Relaxed structures: Pnma Co2Si(100) on Pm-3m Ca3BiN(110)

4 cells of Co2Si(100) on 3 of Ca3BiN(110), with [001] along [1-10]; the film is strained by +0.0% and −1.2% in the plane and +0.6% along its normal. The learned potential PET-MAD placed the film on the substrate, for up to three pairs of terminations. DFT then relaxed up to 6 Å on each side of the interface, with the rest of the substrate held and the rest of the film rigid, and the same atoms of each slab alone.

The interface (21 Bi, 63 Ca, 80 Co, 21 N and 40 Si atoms), relaxed in r2SCAN+rVV10:
225
Lattice="0 6.897 0 -14.6308 0 0 0 0 50.4" pbc="T T F"
Ca -12.195 5.337 7.434
Ca -7.319 5.337 7.434
Ca -2.442 5.337 7.434
Ca -9.753 3.282 8.753
Ca -4.876 3.282 8.753
Ca 0.001 3.282 8.753
N -12.196 3.603 8.793
N -7.319 3.603 8.793
N -2.442 3.603 8.793
Bi -9.756 6.813 8.787
Bi -4.879 6.813 8.787
Bi -0.002 6.813 8.787
Ca -12.191 1.623 10.316
Ca -7.314 1.623 10.316
Ca -2.437 1.623 10.316
Ca -12.191 5.089 10.625
Ca -7.314 5.089 10.625
Ca -2.437 5.089 10.625
N -12.194 0.005 12.225
Ca -9.753 0.014 12.208
N -7.317 0.005 12.225
Ca -4.876 0.014 12.208
N -2.44 0.005 12.225
Ca 0.001 0.014 12.208
Bi -9.756 3.398 12.223
Bi -4.88 3.398 12.223
Bi -0.003 3.398 12.223
Ca -12.192 1.724 13.915
Ca -7.315 1.724 13.915
Ca -2.438 1.724 13.915
Ca -12.192 5.173 13.915
Ca -7.315 5.173 13.915
Ca -2.438 5.173 13.915
Bi -9.754 0 15.639
Bi -4.877 0 15.639
Bi 0 0 15.639
N -12.192 3.449 15.639
Ca -9.754 3.449 15.639
N -7.315 3.449 15.639
Ca -4.877 3.449 15.639
N -2.438 3.449 15.639
Ca 0 3.449 15.639
Ca -12.192 1.724 17.364
Ca -7.315 1.724 17.364
Ca -2.438 1.724 17.364
Ca -12.192 5.173 17.364
Ca -7.315 5.173 17.364
Ca -2.438 5.173 17.364
N -12.192 0 19.088
Ca -9.754 0 19.088
N -7.315 0 19.088
Ca -4.877 0 19.088
N -2.438 0 19.088
Ca 0 0 19.088
Bi -9.754 3.449 19.088
Bi -4.877 3.449 19.088
Bi 0 3.449 19.088
Ca -12.192 1.724 20.812
Ca -7.315 1.724 20.812
Ca -2.438 1.724 20.812
Ca -12.192 5.173 20.812
Ca -7.315 5.173 20.812
Ca -2.438 5.173 20.812
Bi -9.754 0 22.536
Bi -4.877 0 22.536
Bi 0 0 22.536
N -12.192 3.449 22.536
Ca -9.754 3.449 22.536
N -7.315 3.449 22.536
Ca -4.877 3.449 22.536
N -2.438 3.449 22.536
Ca 0 3.449 22.536
Ca -12.192 1.724 24.261
Ca -7.315 1.724 24.261
Ca -2.438 1.724 24.261
Ca -12.192 5.173 24.261
Ca -7.315 5.173 24.261
Ca -2.438 5.173 24.261
Ca -14.613 0.041 25.929
Ca -9.807 0.029 25.938
Ca -4.837 0.013 25.912
N -2.418 0 25.966
Bi -14.614 3.413 25.956
Bi -9.752 3.404 26.012
Bi -4.908 3.459 26.041
N -12.193 6.86 25.973
N -7.338 6.887 25.988
Ca -12.214 5.066 27.536
Ca -2.27 5.11 27.615
Ca -7.422 5.187 27.56
Ca -7.374 1.603 27.727
Ca -2.375 1.687 27.839
Ca -12.218 1.652 27.908
Bi -4.893 0.05 29.015
Bi -9.691 6.753 29.18
Bi -14.615 6.86 29.175
Ca -4.85 3.598 29.475
N -2.413 3.651 29.59
N -12.226 3.389 29.882
Ca -9.917 2.918 30.099
Ca -14.557 3.091 30.242
N -7.418 3.437 30.311
Ca -12.182 5.624 30.465
Ca -2.444 5.901 30.797
Ca -7.094 5.917 30.919
Co -6.533 2.148 31.149
Co -4.176 1.259 31.157
Co -2.682 2.935 31.183
Co -10.146 0.049 31.899
Co -14.193 0.091 31.91
Co -12.174 3.278 31.886
Co -8.164 3.454 32.088
Co -4.861 3.178 32.302
Si -1.267 1.382 32.642
Si -12.141 1.055 32.657
Si -8.38 1.176 32.747
Si -10.316 4.388 32.856
Co -4.771 5.529 32.894
Co -12.118 5.704 33.003
Si -4.988 0.832 33.064
Si -13.964 4.467 33.092
Co -8.552 5.733 33.118
Co -1.168 5.814 33.144
Si -2.908 4.339 33.183
Co -13.938 2.202 33.422
Co -10.3 2.19 33.385
Si -6.645 4.511 33.442
Co -3.13 2.107 33.533
Co -6.64 2.245 33.65
Co -3.04 6.727 34.135
Co -6.672 6.74 34.191
Co -13.929 6.758 34.197
Co -10.352 6.76 34.204
Co -12.118 3.696 34.43
Co -8.566 3.705 34.517
Co -1.143 3.69 34.458
Co -4.78 3.69 34.58
Co -1.172 1.306 35.022
Co -12.142 1.319 35.103
Co -8.498 1.308 35.106
Co -4.853 1.307 35.284
Si -12.145 5.915 35.33
Si -4.829 5.912 35.298
Si -8.532 5.927 35.38
Si -1.153 5.943 35.382
Si -13.971 2.481 35.682
Si -10.332 2.501 35.665
Si -2.974 2.473 35.782
Si -6.694 2.463 35.885
Co -13.964 4.74 35.915
Co -6.669 4.738 35.905
Co -2.985 4.738 35.925
Co -10.342 4.753 35.958
Co -2.983 0.245 36.53
Co -6.688 0.229 36.575
Co -13.981 0.283 36.552
Co -10.327 0.285 36.56
Co -12.152 3.227 36.901
Co -8.532 3.233 36.931
Co -1.152 3.221 36.915
Co -4.823 3.257 36.954
Co -12.151 5.653 37.59
Co -8.493 5.653 37.59
Co -4.836 5.653 37.59
Co -1.178 5.653 37.59
Si -12.151 1.03 37.725
Si -8.493 1.03 37.725
Si -4.836 1.03 37.725
Si -1.178 1.03 37.725
Si -13.979 4.481 38.195
Si -10.321 4.481 38.195
Si -6.663 4.481 38.195
Si -3.006 4.481 38.195
Co -13.981 2.198 38.356
Co -10.323 2.198 38.356
Co -6.665 2.198 38.356
Co -3.008 2.198 38.356
Co -13.98 6.725 38.976
Co -10.322 6.725 38.976
Co -6.665 6.725 38.976
Co -3.007 6.725 38.976
Co -12.151 3.673 39.327
Co -8.493 3.673 39.327
Co -4.835 3.673 39.327
Co -1.178 3.673 39.327
Co -12.152 1.311 40.011
Co -8.495 1.311 40.011
Co -4.837 1.311 40.011
Co -1.179 1.311 40.011
Si -12.15 5.92 40.045
Si -8.493 5.92 40.045
Si -4.835 5.92 40.045
Si -1.177 5.92 40.045
Co -13.98 4.75 40.649
Co -10.323 4.75 40.649
Co -6.665 4.75 40.649
Co -3.007 4.75 40.649
Si -13.979 2.438 40.66
Si -10.322 2.438 40.66
Si -6.664 2.438 40.66
Si -3.006 2.438 40.66
Co -13.981 0.192 41.42
Co -10.323 0.192 41.42
Co -6.665 0.192 41.42
Co -3.007 0.192 41.42
Co -12.152 3.338 41.758
Co -8.494 3.338 41.758
Co -4.836 3.338 41.758
Co -1.179 3.338 41.758
Co -12.149 5.65 42.263
Co -8.492 5.65 42.263
Co -4.834 5.65 42.263
Co -1.176 5.65 42.263
Si -12.153 1.074 42.423
Si -8.495 1.074 42.423
Si -4.837 1.074 42.423
Si -1.18 1.074 42.423
Si -13.978 4.453 42.879
Si -10.321 4.453 42.879
Si -6.663 4.453 42.879
Si -3.005 4.453 42.879
Co -13.981 2.227 43.027
Co -10.324 2.227 43.027
Co -6.666 2.227 43.027
Co -3.008 2.227 43.027

The strained slab of Pnma Co2Si(100) alone (80 Co and 40 Si atoms), relaxed in r2SCAN+rVV10:
120
Lattice="0 6.897 0 -14.6308 0 0 0 0 25.6" pbc="T T F"
Co -13.977 6.842 7.245
Co -10.319 6.842 7.246
Co -6.662 6.842 7.245
Co -3.004 6.842 7.245
Co -12.148 3.286 7.47
Co -8.491 3.286 7.47
Co -4.832 3.285 7.47
Co -1.175 3.286 7.47
Si -12.148 1.073 8.027
Si -8.491 1.074 8.027
Si -4.833 1.073 8.027
Si -1.175 1.073 8.027
Si -13.977 4.429 8.21
Si -10.319 4.43 8.212
Si -6.662 4.429 8.21
Si -3.004 4.429 8.21
Co -12.148 5.687 8.336
Co -8.49 5.687 8.336
Co -4.833 5.687 8.335
Co -1.175 5.687 8.335
Co -13.977 2.169 8.786
Co -10.319 2.169 8.786
Co -6.662 2.169 8.785
Co -3.004 2.169 8.786
Co -13.977 6.712 9.514
Co -10.319 6.712 9.514
Co -6.662 6.712 9.514
Co -3.004 6.712 9.514
Co -12.148 3.687 9.782
Co -8.49 3.687 9.782
Co -4.833 3.687 9.782
Co -1.175 3.687 9.782
Co -12.148 1.291 10.418
Co -8.491 1.291 10.418
Co -4.833 1.291 10.418
Co -1.175 1.291 10.418
Si -12.148 5.901 10.641
Si -8.49 5.901 10.641
Si -4.833 5.901 10.641
Si -1.175 5.901 10.641
Si -13.977 2.474 11.027
Si -10.319 2.474 11.028
Si -6.662 2.474 11.027
Si -3.004 2.474 11.027
Co -13.977 4.728 11.228
Co -10.319 4.728 11.228
Co -6.662 4.728 11.229
Co -3.004 4.728 11.228
Co -13.977 0.253 11.852
Co -10.319 0.253 11.852
Co -6.662 0.253 11.852
Co -3.004 0.253 11.852
Co -12.148 3.216 12.208
Co -8.491 3.216 12.208
Co -4.833 3.216 12.208
Co -1.175 3.216 12.208
Co -12.148 5.639 12.881
Co -8.491 5.639 12.881
Co -4.833 5.639 12.881
Co -1.175 5.639 12.881
Si -12.148 1.016 13.017
Si -8.491 1.016 13.017
Si -4.833 1.016 13.017
Si -1.175 1.016 13.017
Si -13.976 4.467 13.487
Si -10.319 4.467 13.487
Si -6.661 4.467 13.487
Si -3.003 4.467 13.487
Co -13.978 2.184 13.648
Co -10.32 2.184 13.648
Co -6.663 2.184 13.648
Co -3.005 2.184 13.648
Co -13.977 6.711 14.267
Co -10.32 6.711 14.267
Co -6.662 6.711 14.267
Co -3.004 6.711 14.267
Co -12.148 3.659 14.619
Co -8.49 3.659 14.619
Co -4.833 3.659 14.619
Co -1.175 3.659 14.619
Co -12.15 1.297 15.303
Co -8.492 1.297 15.303
Co -4.834 1.297 15.303
Co -1.177 1.297 15.303
Si -12.148 5.906 15.337
Si -8.49 5.906 15.337
Si -4.832 5.906 15.337
Si -1.175 5.906 15.337
Co -13.978 4.736 15.941
Co -10.32 4.736 15.941
Co -6.662 4.736 15.941
Co -3.005 4.736 15.941
Si -13.977 2.424 15.952
Si -10.319 2.424 15.952
Si -6.661 2.424 15.952
Si -3.004 2.424 15.952
Co -13.978 0.178 16.712
Co -10.32 0.178 16.712
Co -6.662 0.178 16.712
Co -3.005 0.178 16.712
Co -12.149 3.324 17.05
Co -8.491 3.324 17.05
Co -4.833 3.324 17.05
Co -1.176 3.324 17.05
Co -12.147 5.636 17.555
Co -8.489 5.636 17.555
Co -4.831 5.636 17.555
Co -1.173 5.636 17.555
Si -12.15 1.06 17.715
Si -8.492 1.06 17.715
Si -4.835 1.06 17.715
Si -1.177 1.06 17.715
Si -13.976 4.439 18.17
Si -10.318 4.439 18.17
Si -6.66 4.439 18.17
Si -3.003 4.439 18.17
Co -13.979 2.213 18.318
Co -10.321 2.213 18.318
Co -6.663 2.213 18.318
Co -3.006 2.213 18.318

The interface (21 Bi, 63 Ca, 80 Co, 21 N and 40 Si atoms), relaxed in r2SCAN+rVV10:
225
Lattice="0 6.897 0 -14.6308 0 0 0 0 50.4" pbc="T T F"
Ca -12.195 5.337 7.272
Ca -7.319 5.337 7.272
Ca -2.442 5.337 7.272
Ca -9.753 3.282 8.59
Ca -4.876 3.282 8.59
Ca 0.001 3.282 8.59
N -12.196 3.603 8.63
N -7.319 3.603 8.63
N -2.442 3.603 8.63
Bi -9.756 6.813 8.624
Bi -4.879 6.813 8.624
Bi -0.002 6.813 8.624
Ca -12.191 1.623 10.154
Ca -7.314 1.623 10.154
Ca -2.437 1.623 10.154
Ca -12.191 5.089 10.462
Ca -7.314 5.089 10.462
Ca -2.437 5.089 10.462
Ca -9.753 0.014 12.045
Ca -4.876 0.014 12.045
Ca 0.001 0.014 12.045
N -12.194 0.005 12.062
N -7.317 0.005 12.062
N -2.44 0.005 12.062
Bi -9.756 3.398 12.06
Bi -4.88 3.398 12.06
Bi -0.003 3.398 12.06
Ca -12.192 1.724 13.753
Ca -7.315 1.724 13.753
Ca -2.438 1.724 13.753
Ca -12.192 5.173 13.753
Ca -7.315 5.173 13.753
Ca -2.438 5.173 13.753
Bi -9.754 0 15.477
Bi -4.877 0 15.477
Bi 0 0 15.477
N -12.192 3.449 15.477
Ca -9.754 3.449 15.477
N -7.315 3.449 15.477
Ca -4.877 3.449 15.477
N -2.438 3.449 15.477
Ca 0 3.449 15.477
Ca -12.192 1.724 17.201
Ca -7.315 1.724 17.201
Ca -2.438 1.724 17.201
Ca -12.192 5.173 17.201
Ca -7.315 5.173 17.201
Ca -2.438 5.173 17.201
N -12.192 0 18.925
Ca -9.754 0 18.925
N -7.315 0 18.925
Ca -4.877 0 18.925
N -2.438 0 18.925
Ca 0 0 18.925
Bi -9.754 3.449 18.925
Bi -4.877 3.449 18.925
Bi 0 3.449 18.925
Ca -12.192 1.724 20.65
Ca -7.315 1.724 20.65
Ca -2.438 1.724 20.65
Ca -12.192 5.173 20.65
Ca -7.315 5.173 20.65
Ca -2.438 5.173 20.65
Bi -9.754 0 22.374
Bi -4.877 0 22.374
Bi 0 0 22.374
N -12.192 3.449 22.374
Ca -9.754 3.449 22.374
N -7.315 3.449 22.374
Ca -4.877 3.449 22.374
N -2.438 3.449 22.374
Ca 0 3.449 22.374
Ca -12.192 1.724 24.098
Ca -7.315 1.724 24.098
Ca -2.438 1.724 24.098
Ca -12.192 5.173 24.098
Ca -7.315 5.173 24.098
Ca -2.438 5.173 24.098
Ca -4.894 0.007 25.742
Bi -4.901 3.405 25.724
N -2.44 6.887 25.712
Ca -9.728 0.024 25.828
Ca -0.017 0.023 25.783
Bi -14.555 3.419 25.845
N -7.349 6.872 25.827
Bi -9.798 3.404 25.893
N -12.161 6.874 25.952
Ca -2.48 5.035 27.343
Ca -7.265 4.995 27.413
Ca -12.151 5.125 27.408
Ca -2.512 1.688 27.467
Ca -7.309 1.615 27.715
Ca -12.165 1.59 27.821
N -2.518 3.474 29.015
Bi -4.761 6.84 28.985
Bi -0.29 6.876 28.981
N -7.18 3.494 29.14
Ca -4.767 2.977 29.547
Bi -9.838 6.725 29.586
Ca -0.447 2.947 29.741
Ca -9.403 3.242 29.923
N -11.991 3.273 30.085
Ca -2.569 5.21 30.502
Ca -12.986 5.388 30.539
Ca -6.7 5.2 30.562
Co -4.47 0.521 31.714
Co -0.679 0.534 31.749
Co -11.413 0.495 31.78
Co -8.389 0.568 31.84
Co -11.804 3.052 31.785
Si -2.61 1.743 32.333
Si -6.277 1.686 32.455
Si -13.527 1.777 32.541
Co -0.774 3.034 32.581
Co -8.017 3.053 32.596
Co -4.468 3.051 32.558
Si -4.478 5.326 32.614
Si -0.641 5.299 32.592
Si -8.294 5.304 32.734
Si -9.954 1.965 32.848
Si -11.574 5.254 32.752
Co -13.445 6.508 33.217
Co -6.352 6.478 33.234
Co -2.566 6.491 33.205
Co -9.934 6.608 33.464
Co -13.444 4.078 33.69
Co -2.598 4.16 33.701
Co -9.981 4.089 33.786
Co -6.257 4.194 33.773
Co -4.428 1.077 34.083
Co -0.747 1.075 34.099
Co -11.809 1.266 34.075
Co -8.016 1.108 34.156
Co -0.739 5.594 34.825
Si -8.067 3.315 34.916
Si -4.411 3.291 34.882
Si -0.754 3.301 34.883
Co -11.732 5.645 34.929
Co -8.084 5.626 34.939
Co -4.422 5.617 34.859
Si -11.755 3.358 35.028
Si -13.576 6.822 35.431
Si -6.24 6.819 35.442
Si -2.572 6.804 35.408
Co -9.901 2.142 35.506
Co -2.585 2.154 35.546
Co -13.592 2.177 35.582
Co -6.229 2.174 35.573
Si -9.904 6.77 35.628
Co -2.583 4.547 36.14
Co -13.573 4.55 36.174
Co -9.908 4.506 36.209
Co -6.24 4.548 36.175
Co -11.76 0.705 36.568
Co -8.057 0.706 36.594
Co -4.405 0.677 36.564
Co -0.764 0.675 36.571
Co -8.073 3.083 37.203
Co -4.41 3.082 37.189
Co -0.768 3.084 37.193
Co -11.736 3.07 37.252
Si -11.733 5.353 37.355
Si -8.076 5.353 37.355
Si -4.418 5.353 37.355
Si -0.76 5.353 37.355
Si -13.562 1.904 37.838
Si -9.905 1.904 37.838
Si -6.247 1.904 37.838
Si -2.589 1.904 37.838
Co -13.562 6.527 37.973
Co -9.905 6.527 37.973
Co -6.247 6.527 37.973
Co -2.589 6.527 37.973
Co -13.562 4.15 38.59
Co -9.905 4.15 38.59
Co -6.247 4.15 38.59
Co -2.589 4.15 38.59
Co -11.734 1.1 38.973
Co -8.076 1.1 38.973
Co -4.418 1.1 38.973
Co -0.761 1.1 38.973
Co -11.733 5.631 39.642
Co -8.076 5.631 39.642
Co -4.418 5.631 39.642
Co -0.76 5.631 39.642
Si -11.733 3.345 39.675
Si -8.075 3.345 39.675
Si -4.418 3.345 39.675
Si -0.76 3.345 39.675
Co -13.563 2.196 40.315
Co -9.905 2.196 40.315
Co -6.247 2.196 40.315
Co -2.59 2.196 40.315
Si -13.561 6.811 40.253
Si -9.903 6.811 40.253
Si -6.246 6.811 40.253
Si -2.588 6.811 40.253
Co -13.562 4.57 40.975
Co -9.904 4.57 40.975
Co -6.246 4.57 40.975
Co -2.588 4.57 40.975
Co -11.732 0.752 41.422
Co -8.075 0.752 41.422
Co -4.417 0.752 41.422
Co -0.759 0.752 41.422
Co -11.733 3.082 41.916
Co -8.075 3.082 41.916
Co -4.417 3.082 41.916
Co -0.76 3.082 41.916
Si -11.732 5.331 42.271
Si -8.074 5.331 42.271
Si -4.416 5.331 42.271
Si -0.759 5.331 42.271
Si -13.562 1.887 42.605
Si -9.904 1.887 42.605
Si -6.246 1.887 42.605
Si -2.589 1.887 42.605
Co -13.561 6.532 42.631
Co -9.903 6.532 42.631
Co -6.246 6.532 42.631
Co -2.588 6.532 42.631
Co -13.56 4.126 43.196
Co -9.902 4.126 43.196
Co -6.244 4.126 43.196
Co -2.587 4.126 43.196

The strained slab of Pnma Co2Si(100) alone (80 Co and 40 Si atoms), relaxed in r2SCAN+rVV10:
120
Lattice="0 6.897 0 -14.6308 0 0 0 0 25.6" pbc="T T F"
Co -11.732 0.63 7.178
Co -8.074 0.63 7.178
Co -4.417 0.63 7.178
Co -0.759 0.63 7.178
Co -11.732 3.031 7.75
Co -8.074 3.032 7.75
Co -4.417 3.032 7.75
Co -0.759 3.032 7.75
Si -11.732 5.296 7.735
Si -8.074 5.296 7.734
Si -4.417 5.297 7.734
Si -0.759 5.296 7.735
Si -13.561 1.868 8.141
Si -9.903 1.868 8.14
Si -6.245 1.868 8.14
Si -2.588 1.868 8.14
Co -13.561 6.518 8.464
Co -9.903 6.518 8.464
Co -6.245 6.518 8.464
Co -2.588 6.518 8.464
Co -13.561 4.195 8.95
Co -9.903 4.195 8.95
Co -6.245 4.195 8.95
Co -2.588 4.195 8.95
Co -11.732 1.084 9.41
Co -8.074 1.084 9.41
Co -4.417 1.084 9.41
Co -0.759 1.084 9.41
Co -11.732 5.615 10.046
Co -8.074 5.615 10.046
Co -4.417 5.615 10.046
Co -0.759 5.615 10.046
Si -11.732 3.334 10.114
Si -8.074 3.334 10.114
Si -4.417 3.334 10.114
Si -0.759 3.334 10.114
Co -13.561 2.154 10.744
Co -9.903 2.154 10.744
Co -6.245 2.154 10.744
Co -2.588 2.154 10.744
Si -13.561 6.772 10.697
Si -9.903 6.772 10.697
Si -6.245 6.772 10.697
Si -2.588 6.772 10.697
Co -13.561 4.537 11.382
Co -9.903 4.537 11.382
Co -6.245 4.537 11.382
Co -2.588 4.537 11.382
Co -11.732 0.659 11.805
Co -8.074 0.659 11.805
Co -4.417 0.659 11.805
Co -0.759 0.659 11.805
Co -11.732 3.054 12.4
Co -8.074 3.054 12.4
Co -4.417 3.054 12.4
Co -0.759 3.054 12.4
Si -11.732 5.326 12.566
Si -8.074 5.326 12.566
Si -4.417 5.326 12.566
Si -0.759 5.326 12.566
Si -13.561 1.878 13.048
Si -9.903 1.878 13.048
Si -6.245 1.878 13.048
Si -2.588 1.878 13.048
Co -13.561 6.5 13.184
Co -9.903 6.5 13.184
Co -6.245 6.5 13.184
Co -2.588 6.5 13.184
Co -13.561 4.123 13.8
Co -9.903 4.123 13.8
Co -6.245 4.123 13.8
Co -2.588 4.123 13.8
Co -11.732 1.074 14.184
Co -8.075 1.074 14.184
Co -4.417 1.074 14.184
Co -0.759 1.074 14.184
Si -11.731 3.318 14.886
Si -8.074 3.318 14.886
Si -4.416 3.318 14.886
Si -0.758 3.318 14.886
Co -11.732 5.604 14.852
Co -8.074 5.604 14.852
Co -4.417 5.604 14.852
Co -0.759 5.604 14.852
Co -13.561 2.17 15.526
Co -9.904 2.17 15.526
Co -6.246 2.17 15.526
Co -2.588 2.17 15.526
Si -13.559 6.784 15.463
Si -9.902 6.784 15.463
Si -6.244 6.784 15.463
Si -2.587 6.784 15.463
Co -13.56 4.544 16.186
Co -9.902 4.544 16.186
Co -6.245 4.544 16.186
Co -2.587 4.544 16.186
Co -11.731 0.726 16.633
Co -8.073 0.726 16.633
Co -4.416 0.726 16.633
Co -0.758 0.726 16.633
Co -11.731 3.055 17.126
Co -8.073 3.055 17.126
Co -4.416 3.055 17.126
Co -0.758 3.055 17.126
Si -11.73 5.304 17.482
Si -8.072 5.304 17.482
Si -4.415 5.304 17.482
Si -0.757 5.304 17.482
Si -13.56 1.861 17.816
Si -9.902 1.861 17.816
Si -6.245 1.861 17.816
Si -2.587 1.861 17.816
Co -13.56 6.505 17.842
Co -9.902 6.505 17.842
Co -6.244 6.505 17.842
Co -2.587 6.505 17.842
Co -13.558 4.099 18.407
Co -9.901 4.099 18.407
Co -6.243 4.099 18.407
Co -2.585 4.099 18.407

The interface (21 Bi, 63 Ca, 80 Co, 21 N and 40 Si atoms), relaxed in r2SCAN+rVV10:
225
Lattice="0 6.897 0 -14.6308 0 0 0 0 50.4" pbc="T T F"
Ca -12.195 5.337 7.144
Ca -7.319 5.337 7.144
Ca -2.442 5.337 7.144
Ca -9.753 3.282 8.463
Ca -4.876 3.282 8.463
Ca 0.001 3.282 8.463
N -12.196 3.603 8.503
N -7.319 3.603 8.503
N -2.442 3.603 8.503
Bi -9.756 6.813 8.497
Bi -4.879 6.813 8.497
Bi -0.002 6.813 8.497
Ca -12.191 1.623 10.027
Ca -7.314 1.623 10.027
Ca -2.437 1.623 10.027
Ca -12.191 5.089 10.335
Ca -7.314 5.089 10.335
Ca -2.437 5.089 10.335
N -12.194 0.005 11.935
Ca -9.753 0.014 11.918
N -7.317 0.005 11.935
Ca -4.876 0.014 11.918
N -2.44 0.005 11.935
Ca 0.001 0.014 11.918
Bi -9.756 3.398 11.933
Bi -4.88 3.398 11.933
Bi -0.003 3.398 11.933
Ca -12.192 1.724 13.625
Ca -7.315 1.724 13.625
Ca -2.438 1.724 13.625
Ca -12.192 5.173 13.625
Ca -7.315 5.173 13.625
Ca -2.438 5.173 13.625
Bi -9.754 0 15.35
Bi -4.877 0 15.35
Bi 0 0 15.35
N -12.192 3.449 15.35
Ca -9.754 3.449 15.35
N -7.315 3.449 15.35
Ca -4.877 3.449 15.35
N -2.438 3.449 15.35
Ca 0 3.449 15.35
Ca -12.192 1.724 17.074
Ca -7.315 1.724 17.074
Ca -2.438 1.724 17.074
Ca -12.192 5.173 17.074
Ca -7.315 5.173 17.074
Ca -2.438 5.173 17.074
N -12.192 0 18.798
Ca -9.754 0 18.798
N -7.315 0 18.798
Ca -4.877 0 18.798
N -2.438 0 18.798
Ca 0 0 18.798
Bi -9.754 3.449 18.798
Bi -4.877 3.449 18.798
Bi 0 3.449 18.798
Ca -12.192 1.724 20.522
Ca -7.315 1.724 20.522
Ca -2.438 1.724 20.522
Ca -12.192 5.173 20.522
Ca -7.315 5.173 20.522
Ca -2.438 5.173 20.522
Bi -9.754 0 22.247
Bi -4.877 0 22.247
Bi 0 0 22.247
N -12.192 3.449 22.247
Ca -9.754 3.449 22.247
N -7.315 3.449 22.247
Ca -4.877 3.449 22.247
N -2.438 3.449 22.247
Ca 0 3.449 22.247
Ca -12.192 1.724 23.971
Ca -7.315 1.724 23.971
Ca -2.438 1.724 23.971
Ca -12.192 5.173 23.971
Ca -7.315 5.173 23.971
Ca -2.438 5.173 23.971
N -12.194 0.007 25.623
Ca -9.791 0.02 25.649
Ca -4.876 6.887 25.63
Ca -14.595 0.02 25.664
Bi -9.708 3.433 25.7
Bi -0.048 3.435 25.713
N -7.317 6.88 25.695
N -2.436 6.881 25.708
Bi -4.878 3.416 25.768
Ca -12.183 5.115 27.294
Ca -7.346 1.598 27.427
Ca -2.413 1.601 27.448
Ca -7.336 5.144 27.352
Ca -2.431 5.139 27.362
Ca -12.187 1.757 27.578
Bi -4.889 6.888 28.812
Bi -9.735 0.015 28.931
Bi -0.005 0.014 28.972
N -12.176 3.658 29.069
Ca -4.903 3.216 29.45
Ca -14.548 3.31 29.628
Ca -9.797 3.282 29.614
N -7.223 3.668 29.754
N -2.579 3.671 29.753
Ca -12.151 5.586 30.4
Ca -7.232 5.944 30.537
Ca -2.554 5.949 30.537
Co -6.958 3.381 31.523
Co -2.877 3.377 31.512
Si -14.129 0.945 32.157
Si -10.4 0.995 32.192
Si -6.758 1.291 32.322
Si -3.13 1.291 32.319
Co -14.052 3.207 32.328
Co -10.488 3.248 32.29
Si -4.933 4.465 32.383
Si -8.647 4.448 32.686
Si -1.242 4.447 32.714
Co -4.942 6.818 32.699
Si -12.273 4.414 32.925
Co -12.26 6.8 32.948
Co -8.554 6.767 32.943
Co -1.344 6.767 32.956
Co -4.943 2.364 33.277
Co -8.565 2.232 33.387
Co -1.333 2.224 33.401
Co -12.259 2.133 33.483
Co -6.725 5.209 33.651
Co -3.166 5.212 33.658
Co -14.104 5.365 33.768
Co -10.423 5.367 33.76
Co -14.125 0.817 34.492
Co -10.399 0.815 34.506
Co -6.754 0.775 34.485
Co -3.144 0.776 34.49
Si -6.764 3.047 34.58
Si -3.129 3.048 34.585
Si -14.1 3.099 34.609
Si -10.424 3.103 34.585
Si -4.949 6.445 34.938
Co -8.578 4.251 35.148
Co -4.948 4.208 35.179
Co -12.261 4.261 35.216
Co -1.316 4.254 35.155
Si -8.574 6.53 35.15
Si -1.319 6.537 35.163
Si -12.263 6.557 35.155
Co -4.949 1.837 35.817
Co -12.263 1.864 35.849
Co -8.584 1.87 35.838
Co -1.308 1.871 35.842
Co -14.103 5.73 36.212
Co -10.419 5.729 36.209
Co -6.74 5.72 36.185
Co -3.157 5.72 36.186
Co -10.428 3.338 36.846
Co -14.095 3.338 36.857
Co -6.776 3.336 36.855
Co -3.119 3.336 36.856
Si -14.097 1.064 36.991
Si -10.427 1.066 36.993
Si -6.769 1.054 36.987
Si -3.126 1.054 36.987
Si -12.262 4.515 37.468
Si -8.605 4.515 37.468
Si -4.947 4.515 37.468
Si -1.289 4.515 37.468
Co -12.263 6.79 37.604
Co -8.605 6.79 37.604
Co -4.947 6.79 37.604
Co -1.29 6.79 37.604
Co -12.262 2.285 38.25
Co -8.604 2.285 38.25
Co -4.946 2.285 38.25
Co -1.289 2.285 38.25
Co -14.093 5.288 38.605
Co -10.435 5.288 38.605
Co -6.777 5.288 38.605
Co -3.12 5.288 38.605
Co -14.092 0.8 39.256
Co -10.434 0.8 39.256
Co -6.777 0.8 39.256
Co -3.119 0.8 39.256
Si -14.092 3.075 39.382
Si -10.434 3.075 39.382
Si -6.776 3.075 39.382
Si -3.119 3.075 39.382
Si -12.263 6.504 39.826
Si -8.605 6.504 39.826
Si -4.948 6.504 39.826
Si -1.29 6.504 39.826
Co -12.262 4.221 40.05
Co -8.605 4.221 40.05
Co -4.947 4.221 40.05
Co -1.289 4.221 40.05
Co -12.263 1.817 40.662
Co -8.605 1.817 40.662
Co -4.947 1.817 40.662
Co -1.29 1.817 40.662
Co -14.091 5.719 40.974
Co -10.433 5.719 40.974
Co -6.775 5.719 40.974
Co -3.118 5.719 40.974
Co -14.09 3.325 41.636
Co -10.432 3.325 41.636
Co -6.774 3.325 41.636
Co -3.116 3.325 41.636
Si -14.089 1.096 42.119
Si -10.431 1.096 42.119
Si -6.774 1.096 42.119
Si -3.116 1.096 42.119
Co -12.262 6.72 42.179
Co -8.604 6.72 42.179
Co -4.947 6.72 42.179
Co -1.289 6.72 42.179
Si -12.26 4.419 42.41
Si -8.603 4.419 42.41
Si -4.945 4.419 42.41
Si -1.287 4.419 42.41
Co -12.261 2.197 42.956
Co -8.603 2.197 42.956
Co -4.946 2.197 42.956
Co -1.288 2.197 42.956
Co -14.087 5.486 43.282
Co -10.429 5.486 43.282
Co -6.771 5.486 43.282
Co -3.114 5.486 43.282
